Relaxed point defects in AgCuHgGeS4 (I-4)

Each is one defect in a periodic cell, named by the atoms that it adds and removes. Nearby atoms may have rearranged, and its site needn't be the most stable one. Unless it was free, the lattice is the bulk crystal's, which may come from another functional.

One interstitial Ge atom (Ag6Cu6Ge7Hg6S24, charge +3, atomic moments summing to 0.8 μB), relaxed in r2SCAN:
49
Lattice="2.816 -8.4481 -5.402 2.816 8.4481 -5.402 8.4481 -2.816 5.402" pbc="T T T"
Hg 5.635 -2.826 -8.146
Ge 8.19 -0.032 -8.114
S 4.264 -4.45 -6.7
S 6.928 -1.151 -6.694
S 4.202 1.254 -6.727
Cu 11.225 -0.025 -5.457
Cu 5.592 -5.741 -5.424
Cu 5.56 0.073 -5.367
Cu 5.624 5.571 -5.424
Ag 2.896 -2.942 -5.26
Ag 8.323 -2.688 -5.32
Ag 8.468 2.852 -5.301
S 4.346 -7.093 -4.12
S 6.641 -4.19 -4.132
S 12.396 -4.199 -4.064
S 10.111 -1.473 -4.087
S 4.466 -1.424 -4.057
S 6.797 1.458 -4.066
S 4.481 4.182 -4.059
Ge 8.421 -8.45 -2.902
Hg 2.83 -5.572 -2.681
Hg 8.487 -4.774 -2.732
Ge 5.589 -2.774 -2.684
Ge 11.359 -2.739 -2.707
Hg 2.789 -0.06 -2.696
Hg 8.476 0 -2.738
Ge 11.316 2.749 -2.707
Ge 5.566 2.76 -2.704
Hg 8.483 4.822 -2.706
S 9.922 -9.623 -1.464
S 6.926 -7.294 -1.457
S 7.07 -1.705 -1.356
S 9.845 1.701 -1.365
S 4.305 -3.991 -1.311
S 1.362 -1.684 -1.33
S 4.239 1.599 -1.323
S 10.14 -3.954 -1.215
S 6.791 3.979 -1.207
Ag 5.709 -0.015 -0.199
Ag 11.267 0.115 -0.055
Cu 8.605 -2.747 -0.048
Cu 8.413 2.892 -0.039
Ag 11.229 5.535 0.003
S 7.479 -4.272 1.234
S 9.583 -7.056 1.3
S 9.734 -1.337 1.31
S 3.874 -1.444 1.46
S 7.361 1.428 1.454
Ge 8.664 0.016 2.694

One interstitial Ge atom (Ag6Cu6Ge7Hg6S24, charge +1, atomic moments summing to 0.7 μB), loosely relaxed in r2SCAN:
49
Lattice="2.816 -8.4481 -5.402 2.816 8.4481 -5.402 8.4481 -2.816 5.402" pbc="T T T"
Ag 5.672 -0.101 -10.615
Hg 6.671 -2.419 -8.409
Hg 5.619 2.833 -8.031
S 4.001 -4.497 -6.88
S 4.12 1.181 -6.723
S 7.326 -0.882 -6.592
Cu 5.542 -5.563 -5.546
Ag 8.476 -2.848 -5.432
Cu 5.583 0.025 -5.434
Ag 8.379 2.807 -5.419
S 4.789 3.826 -4.373
S 6.731 -4.157 -4.187
S 4.493 -7.012 -4.086
S 12.191 -4.083 -4.124
S 4.46 -1.474 -4.145
S 10.061 -1.408 -4.076
S 6.884 1.304 -4.048
Hg 8.46 -5.466 -2.813
Ge 5.617 -2.825 -2.762
Ge 5.781 -8.229 -2.679
Ge 11.161 -2.754 -2.672
Hg 2.829 -0.113 -2.717
Hg 8.413 -0.134 -2.676
Ge 5.704 2.655 -2.738
Ge 11.241 2.787 -2.708
Hg 8.395 5.523 -2.649
S 4.269 -3.935 -1.358
S 9.899 1.591 -1.366
S 4.182 1.655 -1.418
S 7.144 -7.103 -1.339
S 9.854 -3.952 -1.315
S 1.323 -1.666 -1.32
S 6.933 -1.714 -1.318
S 6.949 3.86 -1.308
S 9.788 -9.752 -1.212
Ag 5.502 -0.028 -0.119
Cu 8.428 -8.404 0.011
Ag 11.233 -5.647 -0.024
Cu 8.354 -2.879 0.008
Cu 2.81 -2.728 0.031
Cu 8.39 2.662 0.024
Ag 11.154 -0.101 0.185
S 9.611 -6.998 1.342
S 7.135 1.226 1.34
S 7.228 -4.32 1.354
S 9.473 -1.485 1.395
S 3.974 -1.34 1.414
Ge 10.199 1.989 1.714
Ge 8.226 -0.187 2.749

S in place of one Ag atom (Ag5Cu6Ge6Hg6S25, charge +1), loosely relaxed in r2SCAN:
48
Lattice="2.816 -8.4481 -5.402 2.816 8.4481 -5.402 8.4481 -2.816 5.402" pbc="T T T"
Hg 5.659 -2.872 -8.16
Hg 5.267 3.069 -7.752
S 4.16 -4.482 -6.772
S 7.099 -1.184 -6.786
S 4.164 1.074 -6.698
Cu 5.614 -5.621 -5.411
Ag 8.446 -2.856 -5.425
Cu 5.658 -0.084 -5.404
Ag 8.443 2.731 -5.359
S 2.983 -7.739 -4.689
S 6.785 -4.219 -4.071
S 12.467 -4.174 -4.112
S 4.445 -1.473 -4.074
S 10.121 -1.469 -4.125
S 6.757 1.403 -4.078
S 4.491 4.157 -4.118
S 4.545 -6.859 -3.783
Ge 11.263 -2.832 -2.751
Hg 8.461 5.516 -2.788
Ge 5.759 -8.554 -2.688
Hg 8.481 -5.671 -2.698
Ge 5.608 -2.832 -2.727
Hg 8.45 -0.046 -2.72
Ge 5.597 2.77 -2.727
Hg 2.699 -0.114 -2.629
S 9.898 -9.655 -1.473
S 9.901 -3.984 -1.382
S 6.975 -1.671 -1.363
S 4.205 1.62 -1.37
S 9.887 1.64 -1.407
S 6.972 3.938 -1.372
S 7.039 -7.323 -1.323
S 4.3 -3.995 -1.294
S 1.237 -1.674 -1.296
Cu 8.529 -8.539 -0.097
Cu 2.787 -2.793 -0.082
Cu 8.468 -2.804 -0.065
Ag 11.261 -5.635 -0.03
Ag 5.647 0.049 -0.029
Ag 11.244 0.014 -0.039
Cu 8.496 2.861 -0.025
S 7.315 -4.289 1.236
S 9.573 -7.001 1.264
S 4.014 -1.407 1.267
S 9.627 -1.39 1.285
S 7.339 1.391 1.284
Ge 8.442 -5.627 2.647
Ge 8.474 -0.027 2.629

S in place of one Cu atom (Ag6Cu5Ge6Hg6S25, charge +1), loosely relaxed in r2SCAN:
48
Lattice="2.816 -8.4481 -5.402 2.816 8.4481 -5.402 8.4481 -2.816 5.402" pbc="T T T"
Hg 5.673 -2.709 -8.136
S 4.142 1.264 -7.013
S 7.103 -1.032 -6.912
S 4.148 -4.316 -6.759
Ag 8.358 -2.756 -5.642
Cu 5.59 -5.454 -5.435
Cu 5.663 5.505 -5.404
Ag 8.352 2.487 -5.335
Ag 2.958 -2.563 -5.226
S 5.249 -0.054 -4.592
S 10.109 -1.508 -4.298
S 4.556 -7.074 -4.203
S 12.448 -4.173 -4.204
S 6.86 -4.133 -4.092
S 4.398 4.116 -4.143
S 6.69 1.198 -3.754
S 4.322 -1.445 -3.365
Ge 5.702 -8.479 -2.859
Hg 2.898 -5.659 -2.859
Ge 11.297 -2.8 -2.877
Ge 5.498 2.87 -2.67
Hg 8.52 -5.596 -2.646
Ge 5.79 -2.997 -2.528
Hg 8.817 -0.363 -2.506
Hg 2.326 0.317 -2.242
S 9.924 -9.574 -1.415
S 7.031 -7.307 -1.442
S 10.006 -3.933 -1.384
S 9.847 1.653 -1.405
S 6.986 3.997 -1.448
S 4.323 -4.141 -1.27
S 1.329 -1.796 -1.294
S 7.068 -1.69 -1.229
S 4.222 1.714 -1.246
Cu 8.503 -8.406 -0.075
Ag 11.229 -0.078 -0.148
Cu 8.423 2.868 -0.088
Cu 8.498 -2.908 0.04
Ag 5.681 0.051 -0.036
S 9.672 -6.955 1.232
S 4.029 -1.394 1.176
S 7.249 -4.381 1.251
S 9.576 -1.302 1.314
S 7.291 1.438 1.268
Ge 8.448 -5.694 2.63
Hg 5.697 -2.777 2.578
Ge 8.437 0.119 2.661
Ag 8.476 -2.757 5.324

S in place of one Ge atom (Ag6Cu6Ge5Hg6S25, charge +1, atomic moments summing to 0.8 μB), relaxed in r2SCAN:
48
Lattice="2.816 -8.4481 -5.402 2.816 8.4481 -5.402 8.4481 -2.816 5.402" pbc="T T T"
Hg 5.633 -2.81 -7.959
S 4.141 1.185 -6.757
S 4.151 -4.456 -6.736
S 7.094 -1.13 -6.716
Ag 8.436 -2.792 -5.373
Cu 5.587 0.008 -5.446
Cu 5.526 -5.648 -5.332
S 6.753 1.554 -4.245
S 4.569 4.118 -4.15
S 6.768 -4.175 -4.072
S 12.447 -4.215 -4.053
S 10.145 -1.455 -4.119
S 4.448 -1.4 -4.057
S 4.423 -7.129 -4.038
S 5.666 2.746 -3.035
Hg 8.484 -5.651 -2.759
Ge 5.663 -8.472 -2.719
Hg 2.819 -5.608 -2.68
Ge 5.629 -2.78 -2.745
Ge 11.262 -2.836 -2.725
Hg 8.627 -0.174 -2.487
Hg 2.81 0.017 -2.516
Hg 8.503 5.536 -2.545
S 9.94 -9.59 -1.354
S 7.029 -7.312 -1.362
S 4.296 -3.952 -1.367
S 9.865 -3.952 -1.369
S 9.868 1.695 -1.356
S 1.327 -1.716 -1.307
S 6.964 -1.633 -1.315
S 7.009 4.072 -1.228
S 4.1 1.596 -1.139
Ag 5.738 -5.596 -0.104
Cu 8.49 -8.446 -0.031
Ag 11.244 -5.568 -0.008
Cu 2.848 -2.818 -0.02
Cu 8.445 -2.783 -0.006
Ag 5.533 -0.008 -0.004
Ag 11.221 0.051 -0.014
Cu 8.396 2.896 -0.012
Ag 11.243 5.618 -0.018
S 9.625 -7.005 1.311
S 7.31 -4.259 1.324
S 9.639 -1.383 1.341
S 7.295 1.331 1.281
S 3.984 -1.44 1.391
Ge 8.46 -5.646 2.657
Ge 8.463 -0.009 2.655

Ag in place of one S atom (Ag7Cu6Ge6Hg6S23, charge +1), loosely relaxed in r2SCAN:
48
Lattice="2.816 -8.4481 -5.402 2.816 8.4481 -5.402 8.4481 -2.816 5.402" pbc="T T T"
Hg 5.631 -2.816 -8.108
S 4.113 1.199 -6.75
S 4.158 -4.457 -6.724
S 7.177 -1.153 -6.647
Cu 5.27 -0.452 -5.808
Cu 5.602 -5.605 -5.396
Cu 11.317 -0.037 -5.383
Cu 5.644 5.629 -5.358
Ag 8.455 -2.896 -5.289
Ag 2.832 2.878 -5.298
Ag 6.837 1.158 -4.468
S 4.462 -7.076 -4.059
S 12.417 -4.184 -4.057
S 10.114 -1.458 -4.09
S 6.761 -4.208 -4.033
S 4.427 -1.409 -4.003
S 4.504 4.214 -4.027
Ge 5.736 2.721 -2.794
Ge 5.637 -8.422 -2.703
Hg 8.484 -5.66 -2.7
Hg 2.832 -5.598 -2.719
Ge 5.642 -2.794 -2.704
Ge 11.235 -2.833 -2.706
Hg 8.595 -0.024 -2.568
Hg 2.78 0.125 -2.571
Hg 8.388 5.633 -2.589
S 9.918 -9.613 -1.33
S 7.032 -7.328 -1.298
S 4.274 -3.951 -1.298
S 9.861 -3.952 -1.328
S 1.405 -1.659 -1.321
S 6.989 -1.609 -1.333
S 4.282 1.736 -1.326
S 9.937 1.706 -1.301
S 6.954 3.968 -1.321
Ag 5.89 -5.476 -0.231
Ag 11.262 -5.585 -0.013
Cu 8.405 -2.787 0.004
Ag 0.014 -0.022 -0.008
Ag 5.586 0.028 -0.028
Cu 8.415 2.822 -0.028
S 9.611 -6.981 1.33
S 9.588 -1.354 1.328
S 7.284 1.357 1.32
S 7.281 -4.219 1.392
S 3.978 -1.341 1.365
Ge 8.479 -5.601 2.698
Ge 8.444 0.011 2.698

Ag in place of one S atom (Ag7Cu6Ge6Hg6S23, charge -1), relaxed in r2SCAN:
48
Lattice="2.816 -8.4481 -5.402 2.816 8.4481 -5.402 8.4481 -2.816 5.402" pbc="T T T"
Hg 5.734 -2.929 -8.151
Ge 8.451 -0.02 -8.08
Hg 5.474 2.774 -7.989
S 4.107 -4.436 -6.725
S 7.217 -1.302 -6.688
S 4.155 1.043 -6.621
Cu 5.423 -0.53 -5.664
Cu 11.26 -0.032 -5.327
Cu 5.637 5.644 -5.327
Cu 5.386 -5.58 -5.239
Ag 8.538 -2.882 -5.122
S 4.525 4.127 -4.062
S 12.48 -4.274 -4.001
S 6.693 -4.208 -4.022
S 4.348 -7.129 -3.942
S 4.375 -1.502 -3.945
S 10.18 -1.464 -3.937
Hg 8.599 0.957 -3.863
Ag 6.157 0.2 -3.13
Hg 8.553 -5.622 -2.856
Ge 11.297 -2.875 -2.701
Ge 5.663 2.624 -2.685
Ge 5.58 -2.906 -2.588
Hg 8.358 5.565 -2.565
Hg 2.726 0.218 -2.455
S 7.141 -7.321 -1.455
S 9.836 -3.959 -1.36
S 6.961 -1.643 -1.403
S 9.959 1.684 -1.355
S 9.895 -9.614 -1.322
S 1.434 -1.626 -1.295
S 4.194 -4.064 -1.245
S 6.946 3.955 -1.245
S 4.103 1.824 -1.105
Ag 5.984 -5.424 -0.276
Ag 11.168 -5.586 -0.061
Ag 5.575 0.034 -0.126
Cu 8.44 -2.712 -0.036
Ag 11.262 0.063 -0.004
Cu 8.507 2.825 -0.039
Ag 11.218 5.597 0
S 7.328 1.328 1.245
S 9.613 -1.325 1.33
S 9.621 -6.966 1.373
S 7.365 -4.154 1.402
S 3.999 -1.355 1.356
Ge 8.42 0.002 2.699
Ge 8.476 -5.585 2.768

Ag in place of one S atom (Ag7Cu6Ge6Hg6S23, charge -3), loosely relaxed in r2SCAN:
48
Lattice="2.816 -8.4481 -5.402 2.816 8.4481 -5.402 8.4481 -2.816 5.402" pbc="T T T"
Hg 5.515 -2.699 -8.326
Ge 8.439 -0.047 -8.096
Hg 5.456 2.824 -7.982
S 4.119 -4.466 -6.754
S 7.255 -1.41 -6.764
S 4.717 1.366 -6.126
Cu 5.559 -0.642 -5.638
Cu 5.343 -5.676 -5.293
Ag 2.858 2.862 -5.291
Cu 5.641 5.57 -5.306
Ag 8.351 -3.084 -5.078
Ag 6.554 1.552 -4.592
S 10.105 -1.568 -4.328
S 12.282 -4.193 -4.074
S 4.303 -7.184 -3.957
S 6.54 -4.258 -3.993
S 4.404 -1.474 -3.951
S 4.428 4.281 -3.879
Hg 8.76 0.597 -3.641
Hg 8.567 -5.516 -2.833
Ge 5.62 -2.797 -2.556
Ge 11.316 -2.539 -2.608
Hg 2.849 0.168 -2.587
Ge 5.606 2.666 -2.608
Hg 8.318 5.573 -2.532
S 7.139 -7.313 -1.543
S 7.087 -1.566 -1.48
S 9.811 -3.944 -1.367
S 9.922 -9.633 -1.333
S 1.471 -1.663 -1.321
S 10.015 1.612 -1.344
S 4.314 -4.024 -1.193
S 6.949 3.948 -1.202
S 4.124 1.71 -1.065
Ag 5.98 -5.614 -0.1
Ag 11.259 -5.514 -0.113
Ag 5.656 -0.066 -0.117
Cu 8.498 2.735 -0.087
Cu 8.456 -8.412 -0.02
Cu 8.388 -2.753 -0.048
Ag 11.198 5.492 0.001
S 9.649 -6.965 1.325
S 4.004 -1.367 1.331
S 9.603 -1.367 1.325
S 7.312 1.301 1.262
S 7.345 -4.173 1.448
Ge 8.431 -0.015 2.693
Ge 8.503 -5.608 2.76

Ag in place of one S atom (Ag7Cu6Ge6Hg6S23, charge -2, atomic moments summing to 0.8 μB), loosely relaxed in r2SCAN:
48
Lattice="2.816 -8.4481 -5.402 2.816 8.4481 -5.402 8.4481 -2.816 5.402" pbc="T T T"
Hg 5.471 -2.631 -8.157
Ge 8.454 -0.036 -8.101
Hg 5.525 2.823 -7.956
S 4.148 -4.497 -6.753
S 7.27 -1.371 -6.714
S 4.558 1.344 -6.165
Cu 5.455 -0.664 -5.725
Cu 5.441 -5.704 -5.333
Cu 5.648 5.61 -5.337
Ag 2.8 2.92 -5.226
Ag 8.454 -3.045 -5.061
Ag 6.451 1.467 -4.628
S 10.085 -1.465 -4.163
S 12.305 -4.229 -4.149
S 4.348 -7.16 -3.978
S 6.62 -4.275 -4.016
S 4.416 -1.52 -3.963
S 4.377 4.388 -3.911
Hg 8.615 0.621 -3.447
Hg 8.55 -5.575 -2.75
Ge 11.364 -2.645 -2.651
Ge 5.574 2.812 -2.742
Ge 5.655 -2.837 -2.58
Hg 2.862 0.146 -2.629
Hg 8.359 5.6 -2.566
S 7.099 -1.597 -1.483
S 7.088 -7.317 -1.438
S 9.869 -3.967 -1.364
S 9.923 -9.627 -1.33
S 1.476 -1.632 -1.34
S 10.009 1.643 -1.341
S 6.938 3.961 -1.278
S 4.325 -4.029 -1.185
S 4.215 1.732 -1.201
Ag 5.672 -0.063 -0.152
Ag 11.258 -5.583 -0.096
Cu 8.417 -2.796 -0.075
Cu 8.433 2.717 -0.112
Cu 8.475 -8.458 0.007
Ag 5.924 -5.63 -0.021
Ag 11.224 5.523 0.001
S 9.655 -6.996 1.349
S 9.589 -1.389 1.318
S 4.025 -1.34 1.32
S 7.29 1.304 1.278
S 7.355 -4.194 1.429
Ge 8.436 -0.02 2.68
Ge 8.523 -5.609 2.751

Cu in place of one S atom (Ag6Cu7Ge6Hg6S23, charge +1), relaxed in r2SCAN:
48
Lattice="2.816 -8.4481 -5.402 2.816 8.4481 -5.402 8.4481 -2.816 5.402" pbc="T T T"
Hg 5.671 -2.869 -8.193
Ge 8.442 -0.035 -8.094
Hg 5.588 2.811 -8.049
S 4.135 -4.426 -6.753
S 7.166 -1.299 -6.731
S 4.171 1.112 -6.709
Cu 5.424 -0.436 -5.671
Ag 2.852 -2.668 -5.443
Ag 2.85 2.861 -5.42
Cu 5.433 -5.566 -5.296
Cu 11.377 -0.043 -5.32
Cu 5.712 5.558 -5.32
Ag 8.526 -2.866 -5.219
S 6.746 -4.21 -4.051
S 12.377 -4.228 -4.057
S 4.56 4.075 -4.07
S 4.407 -7.136 -4.016
S 10.116 -1.392 -4.025
S 4.486 -1.322 -3.871
Hg 8.46 0.748 -3.333
Cu 6.034 0.196 -2.923
Hg 8.466 -5.671 -2.72
Ge 11.239 -2.81 -2.713
Ge 5.669 2.595 -2.707
Ge 5.636 -2.874 -2.639
Hg 8.358 5.602 -2.576
Hg 2.532 0.225 -2.483
S 7.041 -1.551 -1.52
S 9.838 -3.938 -1.351
S 9.981 1.692 -1.381
S 9.921 -9.638 -1.315
S 7.047 -7.379 -1.315
S 1.467 -1.694 -1.264
S 6.915 3.921 -1.317
S 4.322 -4.071 -1.248
S 4.134 1.756 -1.211
Ag 5.593 -0.005 -0.169
Ag 5.903 -5.636 -0.057
Cu 8.44 2.778 -0.1
Cu 8.415 -2.713 -0.037
Ag 11.24 5.548 0.013
S 9.696 -6.93 1.328
S 4.017 -1.35 1.347
S 9.573 -1.276 1.291
S 7.255 1.354 1.279
S 7.322 -4.186 1.383
Ge 8.532 -5.574 2.709
Ge 8.384 0.03 2.696

Cu in place of one S atom (Ag6Cu7Ge6Hg6S23, charge -1), relaxed in r2SCAN:
48
Lattice="2.816 -8.4481 -5.402 2.816 8.4481 -5.402 8.4481 -2.816 5.402" pbc="T T T"
Hg 5.749 -3.057 -8.275
Ge 8.463 -0.036 -8.099
Hg 5.457 2.799 -7.963
S 7.181 -1.352 -6.798
S 4.083 -4.386 -6.7
S 4.2 1.059 -6.583
Cu 5.648 -0.347 -5.522
Ag 2.813 8.404 -5.37
Cu 11.317 -0.052 -5.316
Cu 5.651 5.569 -5.311
Cu 5.365 -5.494 -5.194
Ag 8.604 -2.784 -5.197
Hg 8.09 0.762 -4.255
S 4.605 3.962 -4.071
S 12.48 -4.288 -4.004
S 6.749 -4.147 -4.034
S 4.366 -7.102 -3.923
S 4.491 -1.352 -3.882
S 10.203 -1.411 -3.898
Cu 6.028 0.107 -2.884
Hg 8.577 -5.573 -2.831
Ge 11.336 -2.847 -2.684
Ge 11.243 2.812 -2.667
Ge 5.634 -2.854 -2.592
Ge 5.654 2.437 -2.592
Hg 8.324 5.504 -2.569
Hg 2.631 0.184 -2.387
S 7.18 -7.36 -1.464
S 7.006 -1.524 -1.454
S 9.81 1.612 -1.529
S 9.905 -9.66 -1.321
S 4.264 -4.045 -1.259
S 9.846 -3.892 -1.329
S 1.394 -1.724 -1.272
S 6.913 3.89 -1.24
S 4.023 1.803 -1.049
Ag 6.089 -5.435 -0.316
Ag 5.561 0.051 -0.091
Ag 11.208 0.182 -0.086
Cu 8.527 2.793 -0.06
Ag 11.221 -5.476 -0.003
Cu 8.432 -2.625 -0.005
S 9.66 -6.942 1.343
S 4 -1.387 1.343
S 7.326 1.336 1.28
S 7.362 -4.143 1.385
S 9.651 -1.275 1.354
Ge 8.415 0.007 2.734

Cu in place of one S atom (Ag6Cu7Ge6Hg6S23, charge -3), relaxed in r2SCAN:
48
Lattice="2.816 -8.4481 -5.402 2.816 8.4481 -5.402 8.4481 -2.816 5.402" pbc="T T T"
Hg 5.454 -2.656 -8.331
Ge 8.461 -0.045 -8.121
Hg 5.443 2.752 -7.962
S 7.273 -1.429 -6.816
S 4.134 -4.463 -6.742
S 4.85 1.424 -5.961
Cu 5.779 -0.561 -5.491
Cu 11.251 -0.014 -5.42
Ag 2.842 2.873 -5.376
Cu 5.415 -5.66 -5.309
Cu 5.637 5.614 -5.333
Ag 8.376 -3.079 -5.074
Cu 6.426 1.628 -4.487
S 10.07 -1.532 -4.232
S 12.233 -4.167 -4.116
S 4.34 -7.172 -3.993
S 4.483 -1.481 -3.951
S 6.601 -4.284 -3.946
S 4.367 4.35 -3.928
Hg 8.443 0.445 -3.727
Hg 8.61 -5.519 -2.741
Ge 5.597 2.765 -2.707
Ge 11.284 2.794 -2.661
Ge 11.372 -2.516 -2.583
Hg 2.884 0.148 -2.608
Hg 8.341 5.583 -2.59
Ge 5.646 -2.82 -2.529
S 7.113 -7.311 -1.501
S 7.113 -1.591 -1.451
S 1.445 -1.664 -1.366
S 9.933 1.571 -1.418
S 9.92 -9.639 -1.35
S 9.884 -3.931 -1.322
S 6.936 3.987 -1.254
S 4.3 -4.025 -1.194
S 4.182 1.745 -1.145
Ag 5.694 -0.027 -0.146
Cu 8.464 2.734 -0.143
Ag 5.811 -5.713 -0.044
Ag 11.269 -5.55 -0.021
Cu 8.408 -2.787 -0.016
Ag 11.206 5.491 0.002
S 9.642 -7.018 1.332
S 9.614 -1.367 1.327
S 4.033 -1.338 1.289
S 7.317 1.323 1.28
S 7.309 -4.251 1.396
Ge 8.447 -0.01 2.693

Cu in place of one S atom (Ag6Cu7Ge6Hg6S23, charge -2, atomic moments summing to 0.8 μB), relaxed in r2SCAN:
48
Lattice="2.816 -8.4481 -5.402 2.816 8.4481 -5.402 8.4481 -2.816 5.402" pbc="T T T"
Hg 5.444 -2.617 -8.233
Ge 8.46 -0.036 -8.12
Hg 5.502 2.768 -7.957
S 4.153 -4.48 -6.765
S 7.27 -1.396 -6.771
S 4.788 1.46 -5.946
Cu 5.668 -0.555 -5.56
Cu 5.465 -5.681 -5.363
Cu 11.289 -0.04 -5.405
Ag 2.785 2.9 -5.306
Cu 5.644 5.61 -5.345
Ag 8.459 -3.042 -5.083
Cu 6.407 1.583 -4.501
S 12.245 -4.18 -4.145
S 10.04 -1.44 -4.15
S 4.371 -7.156 -4.014
S 6.648 -4.287 -4.005
S 4.462 -1.515 -3.965
S 4.369 4.379 -3.935
Hg 8.391 0.498 -3.513
Ge 5.595 2.84 -2.755
Hg 8.574 -5.567 -2.712
Ge 11.304 2.798 -2.664
Ge 5.672 -2.843 -2.573
Ge 11.385 -2.563 -2.593
Hg 2.862 0.111 -2.646
Hg 8.37 5.6 -2.615
S 7.112 -1.601 -1.466
S 7.07 -7.322 -1.423
S 1.445 -1.658 -1.355
S 9.942 1.585 -1.406
S 9.921 -9.64 -1.341
S 9.891 -3.958 -1.341
S 4.236 1.736 -1.254
S 6.944 3.972 -1.293
S 4.325 -4.021 -1.199
Ag 5.686 -0.038 -0.159
Ag 11.262 -5.591 -0.051
Cu 8.447 2.725 -0.139
Ag 5.804 -5.707 -0.005
Cu 8.405 -2.823 -0.049
Ag 11.216 5.508 0.009
S 9.656 -7.025 1.349
S 9.587 -1.397 1.319
S 4.034 -1.332 1.295
S 7.296 1.317 1.285
S 7.313 -4.256 1.397
Ge 8.439 -0.019 2.681

Cu in place of one Ge atom (Ag6Cu7Ge5Hg6S24, charge -3), relaxed in r2SCAN:
48
Lattice="2.816 -8.4481 -5.402 2.816 8.4481 -5.402 8.4481 -2.816 5.402" pbc="T T T"
Hg 5.806 -2.926 -8.349
Ge 8.447 -0.028 -8.1
Hg 5.617 2.806 -8.017
S 4.193 -4.446 -6.759
S 7.077 -1.184 -6.765
S 4.166 1.127 -6.679
Cu 5.609 -5.654 -5.413
Ag 2.828 -2.811 -5.414
Ag 8.465 -2.839 -5.44
Ag 14.063 -2.814 -5.395
Cu 5.654 -0.039 -5.394
Ag 8.405 2.808 -5.358
Ag 2.809 2.863 -5.362
S 4.549 4.132 -4.155
S 6.757 -4.187 -4.082
S 4.452 -1.453 -4.052
S 10.133 -1.463 -4.06
S 6.744 1.452 -4.131
S 4.442 -7.078 -4.023
S 12.446 -4.193 -4.011
Hg 8.345 0.083 -2.95
Hg 8.46 -5.646 -2.781
Ge 5.625 -2.804 -2.704
Ge 11.277 -2.818 -2.687
Cu 5.637 2.789 -2.673
Ge 11.229 2.821 -2.72
Hg 2.904 0.114 -2.47
Hg 8.351 5.526 -2.457
S 9.911 -9.584 -1.355
S 7.007 -7.279 -1.356
S 7.012 -1.656 -1.365
S 1.336 -1.637 -1.382
S 9.883 1.641 -1.385
S 9.877 -3.969 -1.338
S 4.256 -3.935 -1.318
S 4.286 1.69 -1.263
S 6.979 3.917 -1.274
Cu 8.45 -8.436 -0.005
Cu 2.772 -2.774 -0.004
Cu 8.428 -2.796 0.007
Ag 5.626 0 -0.031
Cu 8.49 2.845 -0.012
S 9.616 -7 1.346
S 7.279 -4.26 1.321
S 9.605 -1.367 1.342
S 7.331 1.364 1.299
S 3.985 -1.367 1.355
Ge 8.478 0.015 2.692

Cu in place of one Ge atom (Ag6Cu7Ge5Hg6S24, charge -2, atomic moments summing to 0.9 μB), relaxed in r2SCAN:
48
Lattice="2.816 -8.4481 -5.402 2.816 8.4481 -5.402 8.4481 -2.816 5.402" pbc="T T T"
Hg 5.802 -2.934 -8.306
Ge 8.448 -0.016 -8.096
Hg 5.619 2.815 -8.019
S 4.201 -4.457 -6.758
S 7.08 -1.189 -6.758
S 4.157 1.131 -6.698
Cu 5.609 -5.654 -5.403
Ag 2.833 -2.813 -5.422
Ag 8.472 -2.842 -5.442
Ag 14.064 -2.812 -5.394
Cu 5.652 -0.035 -5.415
Ag 8.419 2.814 -5.375
Cu 5.587 5.664 -5.405
S 6.731 1.47 -4.159
S 4.55 4.12 -4.164
S 6.769 -4.184 -4.08
S 10.119 -1.457 -4.059
S 4.454 -1.448 -4.055
S 4.44 -7.078 -4.02
S 12.454 -4.199 -4.01
Hg 8.339 0.094 -2.931
Hg 8.457 -5.65 -2.769
Ge 5.632 -2.799 -2.711
Ge 11.263 -2.825 -2.69
Cu 5.634 2.79 -2.684
Ge 11.236 2.817 -2.719
Hg 2.898 0.1 -2.485
Hg 8.373 5.544 -2.475
S 1.336 -1.645 -1.364
S 7.011 -1.64 -1.366
S 9.877 1.642 -1.375
S 9.915 -9.583 -1.345
S 7.008 -7.279 -1.343
S 9.872 -3.974 -1.337
S 4.268 -3.931 -1.324
S 4.277 1.688 -1.265
S 6.993 3.93 -1.286
Cu 8.454 -8.439 0
Cu 8.423 -2.792 0.001
Ag 5.609 -0.009 -0.025
Ag 11.246 0.045 0.027
Cu 8.487 2.846 -0.01
S 9.621 -7 1.347
S 7.284 -4.254 1.332
S 9.612 -1.379 1.347
S 7.323 1.358 1.3
S 3.979 -1.374 1.366
Ge 8.477 0.006 2.689

Hg in place of one S atom (Ag6Cu6Ge6Hg7S23, charge +2), relaxed in r2SCAN:
48
Lattice="2.816 -8.4481 -5.402 2.816 8.4481 -5.402 8.4481 -2.816 5.402" pbc="T T T"
Hg 5.555 -2.819 -8.122
S 4.157 -4.456 -6.73
S 7.168 -1.255 -6.748
S 4.159 1.176 -6.747
Cu 5.405 -0.398 -5.755
Cu 5.553 -5.599 -5.354
Ag 2.823 -2.761 -5.409
Ag 2.818 2.843 -5.361
Cu 5.61 5.618 -5.393
Ag 8.46 -2.828 -5.251
Hg 6.897 1.254 -4.258
S 4.448 -7.093 -4.056
S 12.432 -4.176 -4.095
S 10.183 -1.466 -4.098
S 4.469 4.21 -4.067
S 6.772 -4.196 -4.042
S 4.455 -1.393 -4.017
Ge 5.636 -8.453 -2.725
Hg 8.485 -5.659 -2.7
Hg 2.822 -5.599 -2.722
Ge 11.273 -2.859 -2.698
Ge 5.647 -2.789 -2.71
Hg 8.427 5.671 -2.675
Hg 2.747 0.072 -2.649
Ge 5.555 2.919 -2.598
Hg 8.753 -0.212 -2.436
S 9.926 -9.621 -1.338
S 7.032 -7.355 -1.328
S 9.865 -3.951 -1.328
S 4.273 -3.942 -1.321
S 1.381 -1.668 -1.338
S 6.972 -1.597 -1.306
S 4.205 1.72 -1.286
S 9.9 1.708 -1.305
S 6.972 4.029 -1.288
Ag 5.903 -5.48 -0.297
Cu 8.521 -8.469 -0.012
Cu 8.401 -2.793 0.007
Ag 0.026 -0.015 -0.034
Ag 5.567 0.046 -0.009
Cu 8.399 2.839 -0.006
S 9.616 -6.982 1.315
S 3.968 -1.365 1.323
S 9.589 -1.352 1.321
S 7.281 1.357 1.319
S 7.267 -4.245 1.37
Ge 8.466 -5.626 2.684
Ge 8.437 0.006 2.693
